Relaxed structures from a DFT study of an adlayer of atomic Br on N-terminated ε-TaN(10-11)

They can include metastable forms and reference structures, such as a clean host or a free molecule. Learned potentials proposed many of the starting structures, and made any amorphous part.

A slab (BrN48Ta48), relaxed in rev-vdW-DF2 with the first 56 atoms held:
97
Lattice="10.7408 0 0 0 10.4199 0 0 0 25" pbc="T T F"
N 3.712 1.023 6
N 9.083 3.628 6
N 3.712 6.233 6
N 9.083 8.838 6
Ta 5.541 0 6.553
Ta 0.17 2.605 6.553
Ta 5.541 5.21 6.553
Ta 0.17 7.815 6.553
Ta 2.224 0 6.961
N 7.594 0.559 6.961
Ta 7.594 2.605 6.961
N 2.224 3.164 6.961
Ta 2.224 5.21 6.961
N 7.594 5.769 6.961
Ta 7.594 7.815 6.961
N 2.224 8.374 6.961
Ta 9.648 0 7.369
Ta 4.277 2.605 7.369
Ta 9.648 5.21 7.369
Ta 4.277 7.815 7.369
N 0.735 1.023 7.922
N 6.106 3.628 7.922
N 0.735 6.233 7.922
N 6.106 8.838 7.922
N 5.292 1.023 8.447
N 10.662 3.628 8.447
N 5.292 6.233 8.447
N 10.662 8.838 8.447
Ta 7.12 0 9
Ta 1.75 2.605 9
Ta 7.12 5.21 9
Ta 1.75 7.815 9
Ta 3.803 0 9.408
N 9.174 0.559 9.408
Ta 9.174 2.605 9.408
N 3.803 3.164 9.408
Ta 3.803 5.21 9.408
N 9.174 5.769 9.408
Ta 9.174 7.815 9.408
N 3.803 8.374 9.408
Ta 0.486 0 9.816
Ta 5.857 2.605 9.816
Ta 0.486 5.21 9.816
Ta 5.857 7.815 9.816
N 2.315 1.023 10.369
N 7.685 3.628 10.369
N 2.315 6.233 10.369
N 7.685 8.838 10.369
N 6.872 1.023 10.894
N 1.501 3.628 10.894
N 6.872 6.233 10.894
N 1.501 8.838 10.894
Ta 8.7 0 11.447
Ta 3.33 2.605 11.447
Ta 8.7 5.21 11.447
Ta 3.33 7.815 11.447
Ta 0.016 2.596 11.845
Ta 5.392 5.191 11.848
N 5.378 8.37 11.842
N 0.019 0.555 11.861
N 5.382 3.153 11.857
N 0.009 5.766 11.857
Ta 0.022 7.806 11.857
Ta 5.383 10.414 11.854
Ta 7.436 2.6 12.263
Ta 2.064 5.209 12.27
Ta 7.434 7.814 12.267
Ta 2.074 10.417 12.274
N 3.894 1.036 12.795
N 9.272 3.629 12.793
N 3.905 6.224 12.787
N 9.27 8.836 12.794
N 8.416 1.001 13.329
N 3.038 3.605 13.329
N 8.412 6.206 13.341
N 3.066 8.792 13.377
Ta 10.35 0.03 13.938
Ta 4.973 2.614 13.932
Ta 10.352 5.237 13.938
Ta 5.003 7.81 13.896
Ta 6.862 0 14.255
N 1.61 0.621 14.282
Ta 1.485 2.616 14.264
N 7.002 3.185 14.318
Ta 6.864 5.194 14.265
N 1.645 5.806 14.332
Ta 1.474 7.811 14.323
N 7.008 8.409 14.322
Ta 9.096 2.641 14.594
Ta 3.743 5.217 14.586
Ta 9.097 7.85 14.594
Ta 3.718 0.007 14.651
N 5.373 6.195 15.149
N 5.374 0.963 15.154
N 10.734 3.594 15.158
N 10.69 8.828 15.169
Br 2.897 8.904 16.616

A slab (Br2N48Ta48), relaxed in rev-vdW-DF2 with the first 56 atoms held:
98
Lattice="10.7408 0 0 0 10.4199 0 0 0 25" pbc="T T F"
N 3.712 1.023 6
N 9.083 3.628 6
N 3.712 6.233 6
N 9.083 8.838 6
Ta 5.541 0 6.553
Ta 0.17 2.605 6.553
Ta 5.541 5.21 6.553
Ta 0.17 7.815 6.553
Ta 2.224 0 6.961
N 7.594 0.559 6.961
Ta 7.594 2.605 6.961
N 2.224 3.164 6.961
Ta 2.224 5.21 6.961
N 7.594 5.769 6.961
Ta 7.594 7.815 6.961
N 2.224 8.374 6.961
Ta 9.648 0 7.369
Ta 4.277 2.605 7.369
Ta 9.648 5.21 7.369
Ta 4.277 7.815 7.369
N 0.735 1.023 7.922
N 6.106 3.628 7.922
N 0.735 6.233 7.922
N 6.106 8.838 7.922
N 5.292 1.023 8.447
N 10.662 3.628 8.447
N 5.292 6.233 8.447
N 10.662 8.838 8.447
Ta 7.12 0 9
Ta 1.75 2.605 9
Ta 7.12 5.21 9
Ta 1.75 7.815 9
Ta 3.803 0 9.408
N 9.174 0.559 9.408
Ta 9.174 2.605 9.408
N 3.803 3.164 9.408
Ta 3.803 5.21 9.408
N 9.174 5.769 9.408
Ta 9.174 7.815 9.408
N 3.803 8.374 9.408
Ta 0.486 0 9.816
Ta 5.857 2.605 9.816
Ta 0.486 5.21 9.816
Ta 5.857 7.815 9.816
N 2.315 1.023 10.369
N 7.685 3.628 10.369
N 2.315 6.233 10.369
N 7.685 8.838 10.369
N 6.872 1.023 10.894
N 1.501 3.628 10.894
N 6.872 6.233 10.894
N 1.501 8.838 10.894
Ta 8.7 0 11.447
Ta 3.33 2.605 11.447
Ta 8.7 5.21 11.447
Ta 3.33 7.815 11.447
N 0.016 0.559 11.845
Ta 0.009 2.605 11.846
Ta 5.389 5.195 11.843
N 5.378 8.372 11.844
N 5.39 3.155 11.862
N 0.011 5.763 11.857
Ta 0.024 7.802 11.853
Ta 5.384 10.419 11.86
Ta 2.07 0 12.274
Ta 7.443 2.599 12.27
Ta 2.064 5.208 12.267
Ta 7.432 7.814 12.268
N 3.89 1.035 12.797
N 9.263 3.641 12.792
N 3.905 6.226 12.787
N 9.272 8.83 12.785
N 3.041 3.607 13.319
N 8.41 6.205 13.33
N 8.439 0.98 13.371
N 3.064 8.787 13.375
Ta 4.971 2.615 13.936
Ta 10.342 5.218 13.935
Ta 5.001 7.812 13.901
Ta 10.369 10.41 13.896
N 1.609 0.619 14.282
Ta 1.488 2.615 14.251
N 6.975 3.211 14.279
Ta 6.862 5.205 14.261
N 1.639 5.794 14.329
Ta 1.483 7.798 14.325
N 7.015 8.411 14.329
Ta 6.847 10.418 14.302
Ta 3.716 0.002 14.65
Ta 3.736 5.218 14.585
Ta 9.103 7.826 14.584
Ta 9.072 2.625 14.652
N 5.326 0.984 15.169
N 10.736 3.568 15.157
N 5.364 6.195 15.152
N 10.688 8.822 15.161
Br 8.307 1.085 16.613
Br 2.856 8.885 16.607

A slab (Br2N48Ta48), relaxed in rev-vdW-DF2 with the first 56 atoms held:
98
Lattice="10.7408 0 0 0 10.4199 0 0 0 25" pbc="T T F"
N 3.712 1.023 6
N 9.083 3.628 6
N 3.712 6.233 6
N 9.083 8.838 6
Ta 5.541 0 6.553
Ta 0.17 2.605 6.553
Ta 5.541 5.21 6.553
Ta 0.17 7.815 6.553
Ta 2.224 0 6.961
N 7.594 0.559 6.961
Ta 7.594 2.605 6.961
N 2.224 3.164 6.961
Ta 2.224 5.21 6.961
N 7.594 5.769 6.961
Ta 7.594 7.815 6.961
N 2.224 8.374 6.961
Ta 9.648 0 7.369
Ta 4.277 2.605 7.369
Ta 9.648 5.21 7.369
Ta 4.277 7.815 7.369
N 0.735 1.023 7.922
N 6.106 3.628 7.922
N 0.735 6.233 7.922
N 6.106 8.838 7.922
N 5.292 1.023 8.447
N 10.662 3.628 8.447
N 5.292 6.233 8.447
N 10.662 8.838 8.447
Ta 7.12 0 9
Ta 1.75 2.605 9
Ta 7.12 5.21 9
Ta 1.75 7.815 9
Ta 3.803 0 9.408
N 9.174 0.559 9.408
Ta 9.174 2.605 9.408
N 3.803 3.164 9.408
Ta 3.803 5.21 9.408
N 9.174 5.769 9.408
Ta 9.174 7.815 9.408
N 3.803 8.374 9.408
Ta 0.486 0 9.816
Ta 5.857 2.605 9.816
Ta 0.486 5.21 9.816
Ta 5.857 7.815 9.816
N 2.315 1.023 10.369
N 7.685 3.628 10.369
N 2.315 6.233 10.369
N 7.685 8.838 10.369
N 6.872 1.023 10.894
N 1.501 3.628 10.894
N 6.872 6.233 10.894
N 1.501 8.838 10.894
Ta 8.7 0 11.447
Ta 3.33 2.605 11.447
Ta 8.7 5.21 11.447
Ta 3.33 7.815 11.447
N 0.008 0.551 11.843
Ta 0.015 2.595 11.848
N 0.008 5.761 11.843
Ta 0.015 7.805 11.848
N 5.388 3.164 11.863
Ta 5.389 5.206 11.851
N 5.388 8.373 11.863
Ta 5.389 10.416 11.851
Ta 7.44 2.603 12.277
Ta 2.064 5.207 12.264
Ta 7.44 7.813 12.277
Ta 2.064 10.417 12.264
N 3.899 1.024 12.793
N 9.267 3.632 12.785
N 3.899 6.234 12.793
N 9.267 8.842 12.785
N 3.045 3.603 13.33
N 3.045 8.813 13.33
N 8.435 0.981 13.368
N 8.435 6.191 13.368
Ta 4.98 2.638 13.942
Ta 10.367 5.188 13.894
Ta 4.98 7.848 13.942
Ta 10.367 10.398 13.893
Ta 6.839 0.01 14.315
N 1.634 0.581 14.32
Ta 1.5 2.59 14.252
N 6.986 3.231 14.295
Ta 6.839 5.22 14.315
N 1.634 5.79 14.32
Ta 1.5 7.799 14.252
N 6.986 8.441 14.294
Ta 3.724 0.037 14.593
Ta 9.103 2.595 14.637
Ta 3.724 5.247 14.593
Ta 9.103 7.805 14.637
N 5.316 1.013 15.173
N 0.01 3.566 15.151
N 5.316 6.223 15.173
N 0.011 8.776 15.151
Br 8.292 1.065 16.601
Br 8.289 6.279 16.602

A slab (Br4N48Ta48), relaxed in rev-vdW-DF2 with the first 56 atoms held:
100
Lattice="10.7408 0 0 0 10.4199 0 0 0 25" pbc="T T F"
N 3.712 1.023 6
N 9.083 3.628 6
N 3.712 6.233 6
N 9.083 8.838 6
Ta 5.541 0 6.553
Ta 0.17 2.605 6.553
Ta 5.541 5.21 6.553
Ta 0.17 7.815 6.553
Ta 2.224 0 6.961
N 7.594 0.559 6.961
Ta 7.594 2.605 6.961
N 2.224 3.164 6.961
Ta 2.224 5.21 6.961
N 7.594 5.769 6.961
Ta 7.594 7.815 6.961
N 2.224 8.374 6.961
Ta 9.648 0 7.369
Ta 4.277 2.605 7.369
Ta 9.648 5.21 7.369
Ta 4.277 7.815 7.369
N 0.735 1.023 7.922
N 6.106 3.628 7.922
N 0.735 6.233 7.922
N 6.106 8.838 7.922
N 5.292 1.023 8.447
N 10.662 3.628 8.447
N 5.292 6.233 8.447
N 10.662 8.838 8.447
Ta 7.12 0 9
Ta 1.75 2.605 9
Ta 7.12 5.21 9
Ta 1.75 7.815 9
Ta 3.803 0 9.408
N 9.174 0.559 9.408
Ta 9.174 2.605 9.408
N 3.803 3.164 9.408
Ta 3.803 5.21 9.408
N 9.174 5.769 9.408
Ta 9.174 7.815 9.408
N 3.803 8.374 9.408
Ta 0.486 0 9.816
Ta 5.857 2.605 9.816
Ta 0.486 5.21 9.816
Ta 5.857 7.815 9.816
N 2.315 1.023 10.369
N 7.685 3.628 10.369
N 2.315 6.233 10.369
N 7.685 8.838 10.369
N 6.872 1.023 10.894
N 1.501 3.628 10.894
N 6.872 6.233 10.894
N 1.501 8.838 10.894
Ta 8.7 0 11.447
Ta 3.33 2.605 11.447
Ta 8.7 5.21 11.447
Ta 3.33 7.815 11.447
N 0.017 0.555 11.849
Ta 0.015 2.602 11.847
N 5.387 3.16 11.849
Ta 5.385 5.207 11.847
N 0.017 5.765 11.849
Ta 0.015 7.812 11.847
N 5.387 8.37 11.849
Ta 5.385 10.417 11.847
Ta 7.437 2.603 12.273
Ta 2.067 5.208 12.272
Ta 7.437 7.813 12.272
Ta 2.067 10.418 12.272
N 3.893 1.026 12.784
N 9.264 3.631 12.784
N 3.894 6.236 12.784
N 9.264 8.841 12.784
N 8.435 0.977 13.359
N 3.065 3.583 13.359
N 8.435 6.187 13.359
N 3.065 8.792 13.359
Ta 4.99 2.574 13.9
Ta 10.361 5.179 13.9
Ta 4.99 7.784 13.9
Ta 10.361 10.389 13.9
N 1.609 0.607 14.291
Ta 1.491 2.595 14.298
N 6.98 3.212 14.291
Ta 6.862 5.2 14.299
N 1.609 5.817 14.291
Ta 1.492 7.805 14.299
N 6.98 8.421 14.291
Ta 6.862 10.41 14.299
Ta 3.713 0 14.639
Ta 9.084 2.605 14.639
Ta 3.714 5.21 14.639
Ta 9.084 7.815 14.639
N 5.325 0.977 15.167
N 10.695 3.582 15.167
N 5.325 6.187 15.167
N 10.695 8.792 15.167
Br 8.275 1.054 16.594
Br 2.905 3.659 16.595
Br 8.275 6.261 16.594
Br 2.904 8.866 16.593

A slab (Br5N48Ta48), relaxed in rev-vdW-DF2 with the first 56 atoms held:
101
Lattice="10.7408 0 0 0 10.4199 0 0 0 25" pbc="T T F"
N 3.712 1.023 6
N 9.083 3.628 6
N 3.712 6.233 6
N 9.083 8.838 6
Ta 5.541 0 6.553
Ta 0.17 2.605 6.553
Ta 5.541 5.21 6.553
Ta 0.17 7.815 6.553
Ta 2.224 0 6.961
N 7.594 0.559 6.961
Ta 7.594 2.605 6.961
N 2.224 3.164 6.961
Ta 2.224 5.21 6.961
N 7.594 5.769 6.961
Ta 7.594 7.815 6.961
N 2.224 8.374 6.961
Ta 9.648 0 7.369
Ta 4.277 2.605 7.369
Ta 9.648 5.21 7.369
Ta 4.277 7.815 7.369
N 0.735 1.023 7.922
N 6.106 3.628 7.922
N 0.735 6.233 7.922
N 6.106 8.838 7.922
N 5.292 1.023 8.447
N 10.662 3.628 8.447
N 5.292 6.233 8.447
N 10.662 8.838 8.447
Ta 7.12 0 9
Ta 1.75 2.605 9
Ta 7.12 5.21 9
Ta 1.75 7.815 9
Ta 3.803 0 9.408
N 9.174 0.559 9.408
Ta 9.174 2.605 9.408
N 3.803 3.164 9.408
Ta 3.803 5.21 9.408
N 9.174 5.769 9.408
Ta 9.174 7.815 9.408
N 3.803 8.374 9.408
Ta 0.486 0 9.816
Ta 5.857 2.605 9.816
Ta 0.486 5.21 9.816
Ta 5.857 7.815 9.816
N 2.315 1.023 10.369
N 7.685 3.628 10.369
N 2.315 6.233 10.369
N 7.685 8.838 10.369
N 6.872 1.023 10.894
N 1.501 3.628 10.894
N 6.872 6.233 10.894
N 1.501 8.838 10.894
Ta 8.7 0 11.447
Ta 3.33 2.605 11.447
Ta 8.7 5.21 11.447
Ta 3.33 7.815 11.447
N 0.015 0.554 11.843
Ta 0.021 2.602 11.85
N 5.383 3.157 11.845
Ta 5.384 5.203 11.84
N 0.018 5.762 11.845
Ta 0.015 7.809 11.848
Ta 5.381 10.413 11.849
N 5.382 8.371 11.865
Ta 2.078 10.413 12.245
Ta 7.44 2.6 12.268
Ta 2.075 5.207 12.273
Ta 7.426 7.812 12.277
N 3.892 1.02 12.791
N 9.272 3.623 12.788
N 3.907 6.237 12.796
N 9.256 8.839 12.783
N 8.424 0.975 13.361
N 3.037 3.589 13.382
N 8.449 6.191 13.363
N 3.059 8.812 13.412
Ta 4.975 2.573 13.901
Ta 10.374 5.148 13.898
Ta 4.973 7.756 13.933
Ta 10.342 10.369 13.88
N 1.568 0.552 14.178
Ta 1.474 7.796 14.242
Ta 6.847 0.004 14.29
N 6.985 3.183 14.282
Ta 6.88 5.17 14.265
N 1.6 5.818 14.26
N 6.959 8.424 14.296
Ta 1.531 2.553 14.365
Ta 3.574 0.126 14.723
Ta 9.085 2.615 14.653
Ta 3.71 5.189 14.716
Ta 9.064 7.817 14.655
N 5.335 1 15.136
N 5.384 6.114 15.129
N 10.712 3.567 15.183
N 10.716 8.76 15.156
Br 3.977 8.583 16.413
Br 8.368 1.026 16.592
Br 8.351 6.302 16.619
Br 2.378 1.323 16.816
Br 2.932 4.716 17.016

A slab (Br5N48Ta48), relaxed in rev-vdW-DF2 with the first 56 atoms held:
101
Lattice="10.7408 0 0 0 10.4199 0 0 0 25" pbc="T T F"
N 3.712 1.023 6
N 9.083 3.628 6
N 3.712 6.233 6
N 9.083 8.838 6
Ta 5.541 0 6.553
Ta 0.17 2.605 6.553
Ta 5.541 5.21 6.553
Ta 0.17 7.815 6.553
Ta 2.224 0 6.961
N 7.594 0.559 6.961
Ta 7.594 2.605 6.961
N 2.224 3.164 6.961
Ta 2.224 5.21 6.961
N 7.594 5.769 6.961
Ta 7.594 7.815 6.961
N 2.224 8.374 6.961
Ta 9.648 0 7.369
Ta 4.277 2.605 7.369
Ta 9.648 5.21 7.369
Ta 4.277 7.815 7.369
N 0.735 1.023 7.922
N 6.106 3.628 7.922
N 0.735 6.233 7.922
N 6.106 8.838 7.922
N 5.292 1.023 8.447
N 10.662 3.628 8.447
N 5.292 6.233 8.447
N 10.662 8.838 8.447
Ta 7.12 0 9
Ta 1.75 2.605 9
Ta 7.12 5.21 9
Ta 1.75 7.815 9
Ta 3.803 0 9.408
N 9.174 0.559 9.408
Ta 9.174 2.605 9.408
N 3.803 3.164 9.408
Ta 3.803 5.21 9.408
N 9.174 5.769 9.408
Ta 9.174 7.815 9.408
N 3.803 8.374 9.408
Ta 0.486 0 9.816
Ta 5.857 2.605 9.816
Ta 0.486 5.21 9.816
Ta 5.857 7.815 9.816
N 2.315 1.023 10.369
N 7.685 3.628 10.369
N 2.315 6.233 10.369
N 7.685 8.838 10.369
N 6.872 1.023 10.894
N 1.501 3.628 10.894
N 6.872 6.233 10.894
N 1.501 8.838 10.894
Ta 8.7 0 11.447
Ta 3.33 2.605 11.447
Ta 8.7 5.21 11.447
Ta 3.33 7.815 11.447
N 0.012 0.552 11.846
Ta 0.014 2.598 11.84
N 5.389 3.157 11.845
Ta 5.385 5.204 11.849
Ta 0.011 7.808 11.849
N 5.385 8.369 11.843
N 0.012 5.766 11.865
Ta 5.392 10.417 11.85
Ta 7.448 7.808 12.245
Ta 7.445 2.603 12.273
Ta 2.056 5.207 12.277
Ta 2.069 10.415 12.267
N 3.901 1.018 12.787
N 9.278 3.632 12.796
N 3.886 6.234 12.783
N 9.261 8.834 12.791
N 8.407 0.984 13.381
N 3.078 3.586 13.362
N 8.43 6.206 13.412
N 3.054 8.79 13.362
Ta 5.003 2.543 13.899
Ta 10.345 5.151 13.934
Ta 4.972 7.762 13.879
Ta 10.344 10.387 13.901
Ta 6.845 5.19 14.242
N 6.937 8.367 14.178
N 1.614 0.576 14.283
Ta 1.512 2.564 14.265
N 6.971 3.213 14.26
N 1.589 5.821 14.295
Ta 1.475 7.82 14.289
Ta 6.903 10.368 14.366
Ta 3.712 0.013 14.653
Ta 9.081 2.584 14.715
Ta 3.694 5.211 14.655
Ta 8.943 7.941 14.724
N 0.015 3.508 15.13
N 10.704 8.814 15.137
N 5.342 0.962 15.182
N 5.345 6.155 15.156
Br 9.34 5.971 16.412
Br 2.972 3.704 16.622
Br 3.013 8.831 16.587
Br 7.745 9.131 16.818
Br 8.301 2.101 17.013

A slab (Br5N48Ta48), relaxed in rev-vdW-DF2 with the first 56 atoms held:
101
Lattice="10.7408 0 0 0 10.4199 0 0 0 25" pbc="T T F"
N 3.712 1.023 6
N 9.083 3.628 6
N 3.712 6.233 6
N 9.083 8.838 6
Ta 5.541 0 6.553
Ta 0.17 2.605 6.553
Ta 5.541 5.21 6.553
Ta 0.17 7.815 6.553
Ta 2.224 0 6.961
N 7.594 0.559 6.961
Ta 7.594 2.605 6.961
N 2.224 3.164 6.961
Ta 2.224 5.21 6.961
N 7.594 5.769 6.961
Ta 7.594 7.815 6.961
N 2.224 8.374 6.961
Ta 9.648 0 7.369
Ta 4.277 2.605 7.369
Ta 9.648 5.21 7.369
Ta 4.277 7.815 7.369
N 0.735 1.023 7.922
N 6.106 3.628 7.922
N 0.735 6.233 7.922
N 6.106 8.838 7.922
N 5.292 1.023 8.447
N 10.662 3.628 8.447
N 5.292 6.233 8.447
N 10.662 8.838 8.447
Ta 7.12 0 9
Ta 1.75 2.605 9
Ta 7.12 5.21 9
Ta 1.75 7.815 9
Ta 3.803 0 9.408
N 9.174 0.559 9.408
Ta 9.174 2.605 9.408
N 3.803 3.164 9.408
Ta 3.803 5.21 9.408
N 9.174 5.769 9.408
Ta 9.174 7.815 9.408
N 3.803 8.374 9.408
Ta 0.486 0 9.816
Ta 5.857 2.605 9.816
Ta 0.486 5.21 9.816
Ta 5.857 7.815 9.816
N 2.315 1.023 10.369
N 7.685 3.628 10.369
N 2.315 6.233 10.369
N 7.685 8.838 10.369
N 6.872 1.023 10.894
N 1.501 3.628 10.894
N 6.872 6.233 10.894
N 1.501 8.838 10.894
Ta 8.7 0 11.447
Ta 3.33 2.605 11.447
Ta 8.7 5.21 11.447
Ta 3.33 7.815 11.447
Ta 5.38 0.001 11.845
N 0.013 0.552 11.838
Ta 0.018 2.599 11.845
Ta 5.394 5.196 11.847
N 0.016 5.759 11.846
Ta 0.019 7.803 11.85
N 5.384 8.377 11.84
N 5.378 3.154 11.866
Ta 2.075 10.41 12.238
Ta 7.428 2.599 12.279
Ta 2.066 5.203 12.282
Ta 7.434 7.816 12.269
N 3.899 1.026 12.809
N 9.271 3.624 12.785
N 3.905 6.231 12.771
N 9.264 8.834 12.778
N 8.426 0.978 13.367
N 3.035 3.583 13.424
N 8.442 6.189 13.358
N 3.064 8.813 13.377
Ta 4.961 2.548 13.948
Ta 10.374 5.144 13.898
Ta 4.977 7.789 13.88
Ta 10.34 10.353 13.881
N 1.562 0.526 14.162
N 6.978 3.193 14.286
Ta 6.901 5.198 14.293
N 1.637 5.797 14.335
Ta 1.515 7.795 14.294
N 6.979 8.428 14.281
Ta 6.847 10.411 14.284
Ta 1.518 2.531 14.353
Ta 3.708 5.281 14.631
Ta 9.08 7.818 14.647
Ta 3.564 0.068 14.726
Ta 9.073 2.632 14.658
N 5.392 6.234 15.092
N 5.31 0.907 15.157
N 10.716 3.568 15.18
N 10.712 8.769 15.166
Br 4.503 3.666 16.48
Br 3.245 8.468 16.481
Br 8.392 1.046 16.6
Br 8.295 6.282 16.604
Br 2.157 1.377 16.796

A slab (Br5N48Ta48), relaxed in rev-vdW-DF2 with the first 56 atoms held:
101
Lattice="10.7408 0 0 0 10.4199 0 0 0 25" pbc="T T F"
N 3.712 1.023 6
N 9.083 3.628 6
N 3.712 6.233 6
N 9.083 8.838 6
Ta 5.541 0 6.553
Ta 0.17 2.605 6.553
Ta 5.541 5.21 6.553
Ta 0.17 7.815 6.553
Ta 2.224 0 6.961
N 7.594 0.559 6.961
Ta 7.594 2.605 6.961
N 2.224 3.164 6.961
Ta 2.224 5.21 6.961
N 7.594 5.769 6.961
Ta 7.594 7.815 6.961
N 2.224 8.374 6.961
Ta 9.648 0 7.369
Ta 4.277 2.605 7.369
Ta 9.648 5.21 7.369
Ta 4.277 7.815 7.369
N 0.735 1.023 7.922
N 6.106 3.628 7.922
N 0.735 6.233 7.922
N 6.106 8.838 7.922
N 5.292 1.023 8.447
N 10.662 3.628 8.447
N 5.292 6.233 8.447
N 10.662 8.838 8.447
Ta 7.12 0 9
Ta 1.75 2.605 9
Ta 7.12 5.21 9
Ta 1.75 7.815 9
Ta 3.803 0 9.408
N 9.174 0.559 9.408
Ta 9.174 2.605 9.408
N 3.803 3.164 9.408
Ta 3.803 5.21 9.408
N 9.174 5.769 9.408
Ta 9.174 7.815 9.408
N 3.803 8.374 9.408
Ta 0.486 0 9.816
Ta 5.857 2.605 9.816
Ta 0.486 5.21 9.816
Ta 5.857 7.815 9.816
N 2.315 1.023 10.369
N 7.685 3.628 10.369
N 2.315 6.233 10.369
N 7.685 8.838 10.369
N 6.872 1.023 10.894
N 1.501 3.628 10.894
N 6.872 6.233 10.894
N 1.501 8.838 10.894
Ta 8.7 0 11.447
Ta 3.33 2.605 11.447
Ta 8.7 5.21 11.447
Ta 3.33 7.815 11.447
Ta 0.023 2.591 11.847
N 5.386 3.154 11.845
Ta 5.39 5.198 11.85
N 0.014 5.772 11.84
Ta 0.009 7.816 11.845
N 5.383 8.367 11.838
Ta 5.388 10.414 11.845
N 0.007 0.549 11.866
Ta 7.446 7.805 12.237
Ta 7.436 2.598 12.282
Ta 2.064 5.211 12.269
Ta 2.058 10.414 12.278
N 3.9 1.019 12.785
N 9.276 3.626 12.771
N 3.894 6.228 12.778
N 9.27 8.841 12.809
N 8.406 0.978 13.424
N 3.072 3.585 13.358
N 8.434 6.208 13.376
N 3.056 8.792 13.367
Ta 5.003 2.539 13.898
Ta 10.347 5.184 13.88
Ta 4.97 7.748 13.881
Ta 10.331 10.363 13.947
N 6.934 8.341 14.162
N 1.608 0.588 14.286
Ta 1.531 2.593 14.294
N 7.007 3.191 14.335
Ta 6.885 5.19 14.293
N 1.609 5.823 14.281
Ta 1.477 7.806 14.285
Ta 6.888 10.346 14.352
Ta 9.078 2.677 14.631
Ta 3.71 5.213 14.646
Ta 3.703 0.027 14.657
Ta 8.935 7.882 14.726
N 0.022 3.628 15.092
N 5.345 0.963 15.18
N 5.342 6.164 15.166
N 10.681 8.722 15.157
Br 9.874 1.061 16.479
Br 8.62 5.859 16.477
Br 2.927 3.677 16.604
Br 3.024 8.858 16.599
Br 7.531 9.19 16.794

A slab (Br6N48Ta48), relaxed in rev-vdW-DF2 with the first 56 atoms held:
102
Lattice="10.7408 0 0 0 10.4199 0 0 0 25" pbc="T T F"
N 3.712 1.023 6
N 9.083 3.628 6
N 3.712 6.233 6
N 9.083 8.838 6
Ta 5.541 0 6.553
Ta 0.17 2.605 6.553
Ta 5.541 5.21 6.553
Ta 0.17 7.815 6.553
Ta 2.224 0 6.961
N 7.594 0.559 6.961
Ta 7.594 2.605 6.961
N 2.224 3.164 6.961
Ta 2.224 5.21 6.961
N 7.594 5.769 6.961
Ta 7.594 7.815 6.961
N 2.224 8.374 6.961
Ta 9.648 0 7.369
Ta 4.277 2.605 7.369
Ta 9.648 5.21 7.369
Ta 4.277 7.815 7.369
N 0.735 1.023 7.922
N 6.106 3.628 7.922
N 0.735 6.233 7.922
N 6.106 8.838 7.922
N 5.292 1.023 8.447
N 10.662 3.628 8.447
N 5.292 6.233 8.447
N 10.662 8.838 8.447
Ta 7.12 0 9
Ta 1.75 2.605 9
Ta 7.12 5.21 9
Ta 1.75 7.815 9
Ta 3.803 0 9.408
N 9.174 0.559 9.408
Ta 9.174 2.605 9.408
N 3.803 3.164 9.408
Ta 3.803 5.21 9.408
N 9.174 5.769 9.408
Ta 9.174 7.815 9.408
N 3.803 8.374 9.408
Ta 0.486 0 9.816
Ta 5.857 2.605 9.816
Ta 0.486 5.21 9.816
Ta 5.857 7.815 9.816
N 2.315 1.023 10.369
N 7.685 3.628 10.369
N 2.315 6.233 10.369
N 7.685 8.838 10.369
N 6.872 1.023 10.894
N 1.501 3.628 10.894
N 6.872 6.233 10.894
N 1.501 8.838 10.894
Ta 8.7 0 11.447
Ta 3.33 2.605 11.447
Ta 8.7 5.21 11.447
Ta 3.33 7.815 11.447
N 0.015 0.554 11.838
Ta 0.017 2.602 11.842
N 5.386 3.155 11.839
Ta 5.381 5.203 11.838
N 0.014 5.765 11.86
Ta 0.01 7.808 11.851
N 5.382 8.371 11.858
Ta 5.386 10.415 11.855
Ta 2.087 10.413 12.241
Ta 7.452 2.601 12.266
Ta 2.067 5.204 12.278
Ta 7.44 7.809 12.254
N 3.896 1.017 12.795
N 9.281 3.63 12.798
N 3.897 6.235 12.795
N 9.252 8.836 12.792
N 8.404 0.98 13.381
N 3.056 3.59 13.388
N 8.443 6.21 13.417
N 3.053 8.807 13.409
Ta 5 2.561 13.893
Ta 10.358 5.144 13.931
Ta 4.959 7.751 13.916
Ta 10.342 10.391 13.879
N 1.585 0.544 14.173
N 6.98 3.192 14.248
Ta 6.854 5.166 14.211
Ta 1.453 7.814 14.24
N 6.927 8.384 14.194
Ta 1.516 2.544 14.315
N 1.587 5.823 14.264
Ta 6.863 10.397 14.344
Ta 3.584 0.11 14.726
Ta 9.085 2.581 14.722
Ta 3.698 5.183 14.725
Ta 8.94 7.936 14.729
N 5.346 0.994 15.144
N 0.016 3.507 15.147
N 5.396 6.092 15.119
N 10.722 8.802 15.116
Br 9.442 6.001 16.411
Br 4.003 8.559 16.392
Br 2.444 1.305 16.815
Br 7.826 9.137 16.82
Br 8.313 2.108 17.016
Br 2.962 4.718 17.028
